Relaxed point defects in LiIn5S8 (P-42m)

Each is one defect in a periodic cell, named by the atoms that it adds and removes. Nearby atoms may have rearranged, and its site needn't be the most stable one. Unless it was free, the lattice is the bulk crystal's, which may come from another functional.

One S vacancy (In20Li4S31, charge +2), relaxed in r2SCAN+rVV10:
55
Lattice="11.1255 0 0 0 11.1255 0 0 0 11.216" pbc="T T T"
Li 0.022 5.563 0.043
Li 5.574 11.121 0.038
Li 5.517 5.492 0.053
Li 11.033 10.987 0.298
S 4.072 1.404 1.293
S 9.673 1.462 1.331
S 1.436 4.057 1.287
S 7.051 4.085 1.27
S 4.121 7.017 1.286
S 9.684 7.005 1.306
S 1.495 9.621 1.337
S 7.037 9.651 1.279
In 5.549 2.772 2.643
In 2.775 5.546 2.654
In 8.321 5.576 2.707
In 5.586 8.333 2.704
In 11.118 8.321 2.745
In 8.331 11.109 2.717
In 11.105 2.799 2.759
In 2.787 11.098 2.765
S 1.281 1.283 4.338
S 6.791 1.262 4.275
S 4.3 4.291 4.253
S 9.792 4.28 4.34
S 1.27 6.773 4.303
S 6.84 6.843 4.326
S 4.286 9.79 4.34
S 9.823 9.826 4.332
In 2.805 2.799 5.501
In 8.228 2.791 5.532
In 2.811 8.217 5.536
In 8.325 8.335 5.61
S 9.832 1.33 6.847
S 4.383 1.411 6.847
S 1.337 9.818 6.836
S 1.422 4.347 6.882
S 6.863 4.306 6.968
S 4.326 6.84 6.958
S 9.831 6.862 6.953
S 6.861 9.829 6.971
In 3.232 10.782 8.04
In 10.758 3.24 8.073
In 8.335 0.062 8.516
In 0.03 8.359 8.508
In 5.596 2.862 8.593
In 2.84 5.625 8.595
In 8.292 5.666 8.565
In 5.626 8.311 8.568
S 9.641 4.126 9.949
S 4.077 9.674 9.938
S 9.795 9.818 9.871
S 6.999 1.457 9.962
S 4.009 4.035 9.991
S 1.432 7.033 9.956
S 6.991 7.023 10.065

One S vacancy (In20Li4S31, charge -2), loosely relaxed in r2SCAN+rVV10:
55
Lattice="11.1255 0 0 0 11.1255 0 0 0 11.216" pbc="T T T"
Li 5.653 5.545 0.031
Li 11.112 5.472 0.108
Li 11.088 11.087 0.064
S 1.469 9.503 1.108
S 4.252 1.294 1.286
S 6.992 4.042 1.35
S 9.632 6.938 1.298
S 4.205 6.992 1.292
S 7.097 9.685 1.317
S 1.449 4.051 1.413
S 9.891 1.49 1.538
In 2.447 0.136 2.619
In 0.025 8.303 2.609
In 8.381 0.061 2.738
In 2.861 5.528 2.693
In 5.559 8.419 2.726
In 5.476 2.744 2.755
In 8.409 5.426 2.757
In 0.619 2.323 3.056
S 4.139 9.872 4.203
S 9.942 4.183 4.266
S 1.317 6.849 4.254
S 6.883 6.863 4.272
S 9.888 9.794 4.268
S 6.878 1.301 4.355
S 4.217 4.226 4.354
In 2.23 2.854 5.397
In 8.41 2.829 5.563
In 8.384 8.319 5.567
In 2.776 8.356 5.559
S 4.006 1.45 6.774
S 6.873 9.837 6.831
S 9.915 1.347 6.898
S 6.877 4.29 6.874
S 4.238 6.866 6.919
S 9.847 6.861 6.937
S 1.279 9.814 6.924
S 1.219 4.464 7.117
In 5.436 2.804 8.344
In 8.348 0.054 8.4
In 5.558 8.384 8.433
In 2.757 0.084 8.45
In 8.327 5.564 8.503
In 11.123 2.861 8.573
In 2.773 5.645 8.631
In 11.111 8.361 8.556
S 6.925 1.466 9.754
S 4.129 9.746 9.837
S 1.39 1.424 9.949
S 4.181 4.159 9.927
S 6.984 7.051 9.877
S 9.615 9.741 9.885
S 9.592 4.117 9.981
S 1.39 7.06 10.046
Li 5.659 11.088 11.173

One S vacancy (In20Li4S31, charge +1, atomic moments summing to 0.5 μB), relaxed in r2SCAN+rVV10:
55
Lattice="11.1255 0 0 0 11.1255 0 0 0 11.216" pbc="T T T"
Li 0.023 5.538 0.015
Li 5.535 11.121 0.002
Li 11.049 10.987 0.28
S 7.056 4.1 1.245
S 4.081 1.429 1.289
S 9.691 1.454 1.34
S 1.448 4.083 1.304
S 4.135 6.999 1.263
S 9.705 6.999 1.298
S 1.503 9.625 1.343
S 7.021 9.67 1.255
In 5.571 2.788 2.641
In 2.791 5.568 2.678
In 8.331 5.574 2.696
In 5.576 8.339 2.68
In 8.323 11.106 2.713
In 11.124 2.801 2.766
In 0.005 8.315 2.754
In 2.799 11.113 2.76
S 1.318 1.307 4.336
S 6.832 1.304 4.276
S 4.327 4.301 4.253
S 9.806 4.289 4.324
S 1.325 6.826 4.326
S 6.847 6.857 4.299
S 4.309 9.812 4.314
S 9.805 9.812 4.313
In 2.859 2.812 5.543
In 8.306 2.788 5.59
In 2.821 8.326 5.613
In 8.319 8.329 5.636
S 9.84 1.256 6.847
S 4.302 1.307 6.881
S 1.376 4.307 6.871
S 9.833 6.835 6.928
S 4.319 6.863 6.942
S 1.261 9.819 6.854
S 6.858 4.273 6.95
S 6.857 9.847 6.951
In 11.115 2.839 8.305
In 2.707 0.087 8.399
In 8.337 0.039 8.513
In 5.563 2.789 8.524
In 2.82 5.606 8.536
In 8.343 5.571 8.545
In 0.022 8.334 8.48
In 5.52 8.413 8.555
S 6.999 1.455 9.944
S 4.021 4.03 9.934
S 9.743 4.04 9.894
S 1.433 7.01 9.931
S 6.974 7.022 9.947
S 3.987 9.78 9.91
S 9.808 9.804 9.874
Li 5.54 5.505 11.207

One S vacancy (In20Li4S31, charge -1, atomic moments summing to 0.6 μB), relaxed in r2SCAN+rVV10:
55
Lattice="11.1255 0 0 0 11.1255 0 0 0 11.216" pbc="T T T"
Li 11.105 5.49 0.05
Li 0.042 11.119 0.062
S 4.112 1.4 1.334
S 7.03 4.015 1.304
S 4.223 7.001 1.266
S 9.66 6.979 1.28
S 1.509 9.609 1.267
S 7.084 9.776 1.301
S 1.443 4.113 1.405
S 10.013 1.476 1.626
In 5.51 2.772 2.743
In 8.383 5.475 2.696
In 2.874 5.577 2.69
In 0.022 8.311 2.661
In 5.617 8.398 2.685
In 2.615 0.082 2.815
In 8.414 0.061 2.77
In 0.409 2.691 3.156
S 6.868 1.307 4.334
S 4.217 4.226 4.349
S 6.883 6.848 4.253
S 1.336 6.854 4.271
S 4.285 9.81 4.281
S 9.867 9.776 4.309
S 9.844 4.313 4.361
In 2.374 2.704 5.274
In 8.356 2.822 5.601
In 8.358 8.298 5.6
In 2.8 8.352 5.582
S 4.038 1.367 6.722
S 9.861 1.307 6.876
S 1.245 4.302 6.939
S 6.838 4.3 6.883
S 4.256 6.842 6.908
S 9.838 6.841 6.947
S 1.27 9.816 6.892
S 6.857 9.807 6.878
In 5.41 2.784 8.324
In 8.327 0.022 8.441
In 2.741 0.053 8.436
In 11.118 2.816 8.507
In 8.315 5.549 8.519
In 2.734 5.567 8.499
In 5.534 8.35 8.48
In 11.102 8.363 8.533
S 6.885 1.458 9.756
S 1.418 1.449 9.915
S 4.114 4.125 9.877
S 9.623 4.085 9.942
S 1.399 6.998 9.947
S 6.989 7.031 9.91
S 4.096 9.736 9.852
S 9.669 9.761 9.914
Li 5.555 0.019 11.202
Li 5.622 5.499 11.203

One In vacancy (In19Li4S32, charge -3), relaxed in r2SCAN+rVV10:
55
Lattice="11.1255 0 0 0 11.1255 0 0 0 11.216" pbc="T T T"
Li 5.59 5.571 0.001
Li 11.117 11.1 0
S 4.19 1.371 1.337
S 9.712 1.454 1.297
S 1.413 4.148 1.316
S 6.993 4.082 1.294
S 4.111 6.978 1.297
S 9.69 6.996 1.313
S 1.478 9.698 1.296
S 7.036 9.655 1.313
In 8.341 0.046 2.704
In 8.328 5.529 2.699
In 0.034 8.357 2.697
In 5.517 8.35 2.704
In 2.679 0.126 2.798
In 0.111 2.696 2.788
In 5.432 2.887 2.794
In 2.872 5.447 2.786
S 6.863 1.324 4.283
S 9.811 4.256 4.277
S 1.312 6.872 4.273
S 6.866 6.873 4.289
S 4.241 9.82 4.29
S 9.819 9.821 4.288
S 1.333 1.355 4.378
S 4.215 4.236 4.383
In 8.344 2.784 5.614
In 2.774 8.343 5.617
In 8.346 8.344 5.621
S 4.262 1.303 6.842
S 1.388 4.179 6.823
S 9.827 1.295 6.915
S 6.859 4.253 6.935
S 9.842 6.847 6.911
S 4.267 6.861 6.914
S 1.306 9.831 6.936
S 6.862 9.826 6.93
In 2.87 0.13 8.427
In 5.432 2.695 8.429
In 0.111 2.879 8.402
In 2.685 5.454 8.407
In 8.33 0.058 8.511
In 8.341 5.537 8.506
In 0.026 8.347 8.507
In 5.504 8.359 8.511
S 1.377 1.401 9.881
S 6.977 1.478 9.925
S 9.702 4.106 9.896
S 4.161 4.186 9.886
S 1.455 6.986 9.9
S 7.005 7.026 9.892
S 4.085 9.711 9.925
S 9.662 9.683 9.893
Li 0.001 5.559 11.209
Li 5.593 11.095 11.213

One In vacancy (In19Li4S32, charge -2, atomic moments summing to 0.6 μB), loosely relaxed in r2SCAN+rVV10:
55
Lattice="11.1255 0 0 0 11.1255 0 0 0 11.216" pbc="T T T"
S 4.223 1.34 1.231
S 1.37 4.193 1.224
S 9.675 7.014 1.323
S 7.05 9.641 1.322
S 9.758 1.422 1.374
S 6.963 4.102 1.358
S 4.141 6.931 1.375
S 1.461 9.725 1.356
In 8.326 0.026 2.739
In 2.764 0.126 2.748
In 5.436 2.799 2.749
In 8.343 5.547 2.729
In 0.017 8.345 2.73
In 5.539 8.363 2.738
In 0.109 2.785 2.755
In 2.778 5.453 2.756
S 6.844 1.318 4.301
S 1.749 1.766 4.324
S 3.797 3.814 4.326
S 9.824 4.258 4.299
S 1.307 6.864 4.3
S 6.86 6.864 4.315
S 4.247 9.844 4.301
S 9.825 9.828 4.314
In 8.334 2.786 5.63
In 2.776 8.357 5.63
In 8.349 8.34 5.658
S 1.364 4.2 6.841
S 4.286 1.276 6.88
S 9.847 1.301 6.892
S 6.827 4.257 6.913
S 4.261 6.843 6.89
S 9.851 6.837 6.908
S 6.854 9.833 6.924
S 1.304 9.863 6.913
In 0.102 2.881 8.422
In 2.683 5.463 8.421
In 2.869 0.118 8.456
In 8.341 0.058 8.494
In 5.442 2.694 8.456
In 8.328 5.532 8.488
In 5.506 8.346 8.494
In 0.029 8.361 8.487
S 1.376 1.405 9.895
S 7.014 1.482 9.926
S 9.671 4.102 9.898
S 4.156 4.188 9.895
S 1.462 7.018 9.896
S 7.006 7.024 9.884
S 4.082 9.672 9.927
S 9.663 9.683 9.883
Li 5.592 5.567 11.205
Li 11.082 5.608 11.151
Li 5.638 11.051 11.156
Li 11.121 11.095 11.204

One interstitial S atom (In20Li4S33, charge -2), loosely relaxed in r2SCAN+rVV10:
57
Lattice="11.1255 0 0 0 11.1255 0 0 0 11.216" pbc="T T T"
Li 5.529 5.615 0.031
Li 11.098 11.098 0.048
S 9.293 6.872 1.206
S 7.523 9.54 1.229
S 9.867 1.603 1.331
S 6.707 3.951 1.284
S 1.293 9.516 1.311
S 4.276 7.171 1.4
S 2.599 2.375 1.556
S 4.9 0.179 1.753
S 0.939 5.244 1.772
In 5.071 2.546 2.474
In 2.548 0.053 2.622
In 0.35 2.934 2.642
In 11.092 7.867 2.583
In 8.512 0.093 2.69
In 8.089 5.394 2.708
In 5.64 8.793 2.669
In 3.015 5.766 2.914
S 6.881 1.283 4.201
S 9.739 4.28 4.25
S 6.743 6.963 4.239
S 9.948 9.653 4.18
S 4.313 4.152 4.358
S 4.106 9.888 4.43
S 1.116 1.284 4.498
S 1.355 6.871 4.518
In 8.296 2.758 5.502
In 8.365 8.323 5.479
In 2.727 2.728 5.615
In 2.746 8.421 5.741
S 9.778 1.254 6.837
S 6.851 9.788 6.829
S 4.283 1.302 6.942
S 1.255 4.246 6.93
S 6.821 4.257 6.877
S 4.215 6.773 6.906
S 9.821 6.854 6.879
S 1.234 9.927 6.991
In 8.287 0.008 8.405
In 11.062 2.713 8.432
In 8.314 5.547 8.423
In 5.56 8.28 8.38
In 2.798 0.015 8.535
In 5.526 2.833 8.507
In 2.7 5.567 8.516
In 11.052 8.391 8.465
S 9.607 4.06 9.839
S 4.166 9.624 9.844
S 1.376 1.429 9.885
S 6.995 1.455 9.866
S 4.075 4.162 9.936
S 1.351 7.042 9.888
S 6.982 6.986 9.853
S 9.615 9.731 9.874
Li 10.868 5.675 11.012
Li 5.953 10.775 10.974

One interstitial S atom (In20Li4S33, charge -1, atomic moments summing to 0.7 μB), loosely relaxed in r2SCAN+rVV10:
57
Lattice="11.1255 0 0 0 11.1255 0 0 0 11.216" pbc="T T T"
Li 5.551 5.579 0.011
Li 0.01 11.067 0.011
S 9.807 1.476 1.295
S 6.839 4.017 1.296
S 1.118 4.695 1.337
S 9.417 7.044 1.349
S 4.19 7.081 1.325
S 1.397 9.58 1.33
S 7.273 9.566 1.288
S 2.839 2.195 1.555
S 5.069 0.322 1.75
In 0.319 2.74 2.61
In 5.217 2.683 2.568
In 8.348 0.135 2.713
In 8.255 5.406 2.721
In 2.801 5.689 2.746
In 11.016 8.273 2.709
In 5.612 8.458 2.737
In 2.696 11.11 2.734
S 9.869 4.216 4.219
S 6.861 1.386 4.294
S 4.2 4.283 4.322
S 1.215 6.848 4.348
S 6.81 6.839 4.306
S 9.804 9.842 4.299
S 4.175 9.755 4.394
S 1.169 1.24 4.494
In 2.694 2.801 5.61
In 8.377 2.805 5.561
In 8.321 8.331 5.551
In 2.707 8.29 5.663
S 4.259 1.332 6.88
S 9.824 1.294 6.9
S 6.843 4.287 6.87
S 4.191 6.751 6.917
S 9.816 6.854 6.874
S 6.819 9.815 6.863
S 1.24 9.856 6.898
S 1.229 4.29 6.963
In 2.749 0.043 8.446
In 8.312 0.008 8.424
In 5.5 8.302 8.396
In 5.538 2.826 8.464
In 11.044 2.791 8.519
In 8.291 5.592 8.451
In 11.07 8.384 8.459
In 2.695 5.552 8.577
S 4.065 9.65 9.813
S 1.381 1.433 9.879
S 7.002 1.465 9.851
S 4.098 4.121 9.936
S 9.585 4.153 9.905
S 6.948 7.032 9.868
S 1.366 7.075 9.915
S 9.624 9.705 9.884
Li 5.799 10.849 10.867
Li 10.829 5.82 11.092

One interstitial Li atom (In20Li5S32, charge +1), loosely relaxed in r2SCAN+rVV10:
57
Lattice="11.1255 0 0 0 11.1255 0 0 0 11.216" pbc="T T T"
Li 2.803 2.76 0.009
Li 5.63 5.581 0.031
Li 11.106 11.058 0.03
S 9.693 1.422 1.289
S 7.048 4.088 1.287
S 4.137 6.99 1.291
S 9.675 7.012 1.301
S 1.472 9.638 1.287
S 7.038 9.647 1.276
S 4.203 1.355 1.364
S 1.37 4.186 1.357
In 5.61 2.812 2.749
In 8.341 5.573 2.716
In 5.576 8.345 2.703
In 11.114 8.346 2.717
In 8.339 11.108 2.702
In 11.073 2.756 2.751
In 2.801 5.61 2.75
In 2.75 11.072 2.752
S 1.297 1.296 4.308
S 6.862 1.282 4.308
S 4.262 4.265 4.309
S 9.822 4.272 4.318
S 1.287 6.86 4.319
S 6.85 6.857 4.308
S 4.278 9.819 4.311
S 9.827 9.835 4.308
In 2.779 2.782 5.622
In 8.343 2.771 5.617
In 2.784 8.341 5.619
In 8.339 8.345 5.613
S 4.281 1.276 6.892
S 9.842 1.268 6.892
S 1.288 4.273 6.918
S 6.852 4.28 6.895
S 4.289 6.842 6.892
S 9.844 6.84 6.888
S 1.275 9.833 6.898
S 6.844 9.84 6.907
In 8.335 -0.001 8.498
In 5.596 2.762 8.456
In 11.057 2.815 8.469
In 2.745 5.628 8.471
In 8.332 5.588 8.489
In 5.559 8.35 8.498
In 11.094 8.351 8.492
In 2.796 11.088 8.457
S 1.358 1.377 9.85
S 7.006 1.458 9.917
S 9.648 4.13 9.92
S 4.186 4.202 9.852
S 1.429 7.036 9.921
S 7.01 7.03 9.914
S 4.101 9.678 9.917
S 9.655 9.677 9.916
Li 11.082 5.601 11.182
Li 5.614 11.071 11.174

One interstitial In atom (In21Li4S32, charge +3), loosely relaxed in r2SCAN+rVV10:
57
Lattice="11.1255 0 0 0 11.1255 0 0 0 11.216" pbc="T T T"
In 2.761 2.779 0.052
Li 5.661 5.602 0.137
Li 11.057 11.004 0.136
S 9.67 1.422 1.316
S 7.065 4.063 1.306
S 4.118 6.995 1.316
S 9.658 7.005 1.34
S 1.472 9.599 1.305
S 7.017 9.653 1.314
S 4.211 1.326 1.42
S 1.314 4.222 1.427
In 5.583 8.332 2.743
In 8.334 11.087 2.747
In 10.986 2.703 2.85
In 5.674 2.852 2.835
In 8.323 5.577 2.758
In 2.836 5.677 2.847
In 11.085 8.339 2.759
In 2.685 10.987 2.834
S 1.29 1.29 4.345
S 4.25 4.251 4.346
S 6.846 1.264 4.353
S 9.811 4.282 4.372
S 6.831 6.842 4.355
S 1.262 6.853 4.373
S 4.277 9.816 4.351
S 9.823 9.832 4.356
In 2.773 2.769 5.663
In 8.328 2.767 5.66
In 2.773 8.342 5.663
In 8.333 8.332 5.656
S 4.28 1.261 6.922
S 9.837 1.252 6.924
S 6.831 4.282 6.933
S 4.289 6.832 6.923
S 9.842 6.821 6.93
S 1.256 9.838 6.937
S 6.829 9.835 6.94
S 1.283 4.258 6.96
In 5.655 2.698 8.447
In 2.842 11.011 8.449
In 10.971 2.857 8.458
In 8.322 5.592 8.533
In 2.685 5.696 8.458
In 5.568 8.341 8.535
In 11.072 8.342 8.533
In 8.325 11.1 8.532
S 1.324 1.344 9.865
S 4.195 4.214 9.864
S 7.021 1.459 9.972
S 9.616 4.11 9.984
S 1.43 7.049 9.983
S 6.988 7.009 9.963
S 4.084 9.646 9.973
S 9.65 9.674 9.961
Li 5.651 11.019 11.136
Li 11.018 5.647 11.151

One interstitial In atom (In21Li4S32, charge +1), relaxed in r2SCAN+rVV10:
57
Lattice="11.1255 0 0 0 11.1255 0 0 0 11.216" pbc="T T T"
Li 5.525 5.441 0.046
Li 11.063 10.954 0.034
In 2.186 2.139 0.527
S 9.684 1.388 1.317
S 7.105 4.1 1.262
S 4.174 6.994 1.276
S 9.607 7.099 1.32
S 1.491 9.59 1.327
S 7.116 9.561 1.289
S 1.156 4.501 1.441
S 4.545 1.145 1.48
In 8.358 5.59 2.722
In 5.607 8.331 2.713
In 8.32 11.089 2.733
In 11.087 2.734 2.764
In 5.733 2.826 2.764
In 2.817 5.689 2.762
In 11.123 8.316 2.759
In 2.758 11.071 2.775
S 4.279 4.262 4.241
S 6.845 1.252 4.35
S 9.782 4.241 4.332
S 6.838 6.818 4.334
S 4.279 9.755 4.334
S 9.825 9.814 4.336
S 1.328 1.308 4.363
S 1.273 6.813 4.371
In 2.831 2.805 5.619
In 8.262 2.789 5.636
In 2.832 8.233 5.635
In 8.334 8.313 5.617
S 9.799 1.267 6.811
S 1.298 9.759 6.813
S 4.354 1.295 6.858
S 1.341 4.328 6.879
S 9.822 6.799 6.9
S 6.841 9.797 6.929
S 6.78 4.265 6.973
S 4.302 6.754 6.977
In 11.008 2.878 8.293
In 2.859 11.027 8.295
In 8.302 5.585 8.513
In 5.566 8.316 8.525
In 11.12 8.338 8.453
In 8.369 11.112 8.467
In 5.56 2.731 8.566
In 2.754 5.553 8.581
S 1.149 1.168 9.501
S 7.068 1.432 9.93
S 9.68 4.115 9.879
S 1.444 7.062 9.933
S 9.608 9.581 9.881
S 4.095 9.701 9.884
S 3.967 3.946 10.019
S 6.916 6.926 9.971
Li 10.957 5.747 11.104
Li 5.765 10.942 11.1

S in place of one Li atom (In20Li3S33, charge +1), relaxed in r2SCAN+rVV10:
56
Lattice="11.1255 0 0 0 11.1255 0 0 0 11.216" pbc="T T T"
S 0.558 0.115 0.624
S 7.068 4.031 1.179
S 1.475 4.097 1.245
S 4.067 7.067 1.24
S 7.007 9.601 1.189
S 4.065 1.381 1.295
S 9.657 6.975 1.26
S 10.03 1.194 1.373
S 1.441 9.662 1.724
In 5.556 2.779 2.599
In 8.273 5.533 2.646
In 2.816 5.557 2.655
In 5.551 8.328 2.676
In 8.31 10.937 2.687
In 0.131 2.878 2.817
In 10.968 8.117 2.9
In 2.938 0.097 2.987
S 6.912 1.291 4.146
S 4.325 4.273 4.222
S 9.764 4.267 4.259
S 1.35 6.769 4.337
S 6.821 6.827 4.256
S 9.772 9.77 4.35
S 1.331 1.365 4.421
S 4.368 9.764 4.399
In 8.284 2.773 5.594
In 2.849 2.904 5.679
In 2.794 8.308 5.665
In 8.229 8.305 5.677
S 9.791 1.267 6.82
S 1.281 4.404 6.834
S 4.326 1.321 6.852
S 6.806 4.271 6.882
S 4.287 6.816 6.93
S 9.797 6.824 6.861
S 1.258 9.825 6.855
S 6.757 9.857 6.885
In 11.041 2.86 8.328
In 2.736 0.058 8.401
In 8.298 0.007 8.463
In 5.536 2.806 8.521
In 2.739 5.602 8.535
In 8.285 5.588 8.481
In 5.501 8.379 8.52
In 11.045 8.372 8.475
S 1.495 1.68 9.694
S 9.567 9.661 9.846
S 6.978 1.448 9.91
S 9.633 4.116 9.853
S 4.097 4.155 9.929
S 6.962 7.031 9.906
S 1.374 7.054 9.91
S 4.013 9.736 9.877
Li 11.112 5.528 11.15
Li 5.561 5.572 11.183
Li 5.528 11.102 11.157

S in place of one Li atom (In20Li3S33, charge +3), loosely relaxed in r2SCAN+rVV10:
56
Lattice="11.1255 0 0 0 11.1255 0 0 0 11.216" pbc="T T T"
Li 5.534 5.601 0.031
S 0.031 11.085 0.198
S 9.884 1.235 1.242
S 1.526 4.113 1.238
S 7.057 4.066 1.227
S 7 9.591 1.239
S 4.149 1.453 1.251
S 9.669 6.97 1.257
S 4.006 7.109 1.277
S 1.31 9.809 1.282
In 5.573 2.822 2.681
In 8.299 5.547 2.688
In 2.802 5.582 2.717
In 5.531 8.314 2.719
In 2.89 0.141 2.79
In 0.168 2.888 2.764
In 10.98 8.232 2.795
In 8.231 10.951 2.759
S 6.911 1.311 4.24
S 9.807 4.204 4.246
S 1.279 1.284 4.321
S 4.273 4.268 4.291
S 1.298 6.894 4.298
S 6.855 6.855 4.295
S 4.228 9.823 4.297
S 9.834 9.843 4.322
In 2.801 2.802 5.646
In 8.403 2.711 5.663
In 8.32 8.326 5.653
In 2.721 8.402 5.679
S 4.303 1.27 6.872
S 6.875 4.245 6.866
S 1.265 4.296 6.875
S 9.858 6.822 6.872
S 4.263 6.862 6.851
S 6.826 9.866 6.876
S 9.895 1.225 6.993
S 1.228 9.89 7.005
In 2.754 5.615 8.449
In 5.51 8.372 8.447
In 2.822 0.041 8.513
In 0.007 2.845 8.512
In 5.591 2.776 8.465
In 8.348 5.531 8.459
In 11.081 8.299 8.518
In 8.278 11.117 8.518
S 4.085 4.117 9.843
S 7.022 7.052 9.838
S 7.005 1.465 9.948
S 9.656 4.117 9.942
S 1.438 7.023 9.93
S 4.097 9.682 9.927
S 1.713 1.745 9.959
S 9.377 9.41 9.972
Li 0.021 5.544 11.195
Li 5.573 11.098 11.194

S in place of one Li atom (In20Li3S33, charge -1), loosely relaxed in r2SCAN+rVV10:
56
Lattice="11.1255 0 0 0 11.1255 0 0 0 11.216" pbc="T T T"
S 1.191 10.651 0.577
S 4.263 1.48 1.216
S 9.573 1.518 1.257
S 1.422 4.125 1.334
S 7.04 4.08 1.271
S 9.602 6.966 1.303
S 7.013 9.644 1.29
S 4.287 6.804 1.396
S 1.832 8.883 1.578
In 2.658 0.165 2.462
In 8.342 0.029 2.655
In 5.604 2.782 2.72
In 10.999 2.81 2.68
In 8.223 5.589 2.725
In 5.491 8.431 2.735
In 2.774 5.519 2.785
In 11.03 8.147 2.845
S 1.236 1.29 4.221
S 4.163 9.96 4.214
S 6.852 1.276 4.317
S 4.263 4.185 4.339
S 9.757 4.324 4.307
S 6.793 6.918 4.327
S 9.815 9.824 4.277
S 1.316 6.754 4.451
In 2.736 2.7 5.606
In 8.304 2.803 5.604
In 8.303 8.387 5.615
In 2.747 8.458 5.573
S 1.265 4.293 6.814
S 4.252 6.931 6.846
S 4.207 1.233 6.937
S 9.819 1.317 6.857
S 6.795 4.286 6.887
S 9.802 6.882 6.878
S 6.803 9.89 6.874
S 1.259 9.881 6.955
In 11.069 2.853 8.444
In 2.735 5.612 8.398
In 8.328 0.026 8.472
In 5.479 2.782 8.465
In 8.282 5.606 8.455
In 5.517 8.396 8.47
In 11.032 8.401 8.519
In 2.66 0.044 8.641
S 4.108 4.228 9.84
S 1.382 7.005 9.848
S 6.972 1.487 9.859
S 1.444 1.694 9.893
S 9.619 4.18 9.87
S 6.99 7.076 9.878
S 4.103 9.697 9.936
S 9.696 9.819 9.91
Li 5.655 5.517 11.151
Li 11.106 5.562 11.211
Li 5.627 11.102 11.173

S in place of one Li atom (In20Li3S33, charge +2, atomic moments summing to 0.7 μB), loosely relaxed in r2SCAN+rVV10:
56
Lattice="11.1255 0 0 0 11.1255 0 0 0 11.216" pbc="T T T"
Li 5.549 5.575 0.006
S 0.109 11.011 0.498
S 7.083 4.039 1.183
S 1.509 4.1 1.23
S 4.033 7.089 1.237
S 7.021 9.611 1.23
S 4.124 1.436 1.26
S 9.685 6.998 1.26
S 9.917 1.203 1.43
S 1.354 9.767 1.589
In 5.576 2.821 2.636
In 8.3 5.546 2.636
In 2.811 5.574 2.672
In 5.547 8.311 2.674
In 0.173 2.891 2.802
In 8.231 10.945 2.803
In 2.948 0.156 2.898
In 10.965 8.173 2.898
S 6.872 1.327 4.237
S 4.308 4.294 4.248
S 9.794 4.25 4.237
S 6.827 6.813 4.249
S 1.335 6.815 4.328
S 4.305 9.787 4.33
S 1.334 1.344 4.388
S 9.78 9.789 4.39
In 8.345 2.777 5.623
In 2.849 2.88 5.674
In 2.776 8.345 5.664
In 8.243 8.273 5.673
S 4.332 1.303 6.852
S 9.853 1.27 6.878
S 6.845 4.277 6.883
S 1.277 4.363 6.854
S 4.287 6.835 6.892
S 9.819 6.789 6.851
S 6.761 9.845 6.853
S 1.259 9.862 6.898
In 2.794 0.046 8.437
In 8.274 0.019 8.421
In 11.104 2.848 8.422
In 11.076 8.327 8.437
In 5.566 2.799 8.492
In 2.752 5.615 8.495
In 8.323 5.555 8.491
In 5.509 8.37 8.493
S 1.63 1.705 9.797
S 9.415 9.491 9.797
S 7.009 1.457 9.905
S 4.098 4.145 9.888
S 9.664 4.113 9.905
S 6.98 7.026 9.885
S 1.407 7.061 9.901
S 4.061 9.714 9.899
Li 0.018 5.551 11.168
Li 5.571 11.103 11.167

S in place of one In atom (In19Li4S33, charge +1), relaxed in r2SCAN+rVV10:
56
Lattice="11.1255 0 0 0 11.1255 0 0 0 11.216" pbc="T T T"
S 4.074 1.477 1.273
S 7.076 4.05 1.26
S 4.073 6.882 1.304
S 9.711 6.964 1.267
S 1.446 9.714 1.258
S 7.083 9.746 1.282
S 9.884 1.765 1.455
S 1.136 3.892 1.475
In 5.562 8.337 2.629
In 0.001 8.359 2.646
In 2.793 0.001 2.72
In 5.55 2.794 2.661
S 11.091 2.79 2.724
In 8.325 5.567 2.695
In 8.33 0.034 2.82
In 2.76 5.534 2.846
S 4.314 9.8 4.25
S 6.861 1.371 4.309
S 4.245 4.198 4.319
S 1.259 6.891 4.306
S 6.832 6.881 4.253
S 9.85 9.829 4.286
S 1.369 1.087 4.428
S 9.772 4.426 4.377
In 2.795 2.653 5.642
In 8.333 2.877 5.645
In 8.327 8.333 5.596
In 2.802 8.378 5.605
S 9.814 1.288 6.841
S 1.33 4.254 6.852
S 6.786 4.303 6.942
S 4.284 6.859 6.886
S 9.832 6.865 6.913
S 1.3 9.823 6.943
S 6.848 9.828 6.902
S 4.351 1.247 6.957
In 11.111 2.792 8.408
In 2.796 0.004 8.522
In 8.333 0.017 8.465
In 2.784 5.561 8.46
In 8.303 5.599 8.495
In 5.542 8.358 8.507
In 11.12 8.351 8.537
In 5.56 2.783 8.564
S 9.626 4.071 9.843
S 7.035 1.438 9.949
S 1.453 1.521 9.865
S 4.089 4.141 9.936
S 1.422 6.952 9.919
S 6.997 7.045 9.939
S 9.687 9.747 9.924
S 4.095 9.665 9.951
Li 0.098 0.038 11.115
Li 11.01 5.531 11.079
Li 5.548 0.016 11.205
Li 5.6 5.519 11.193
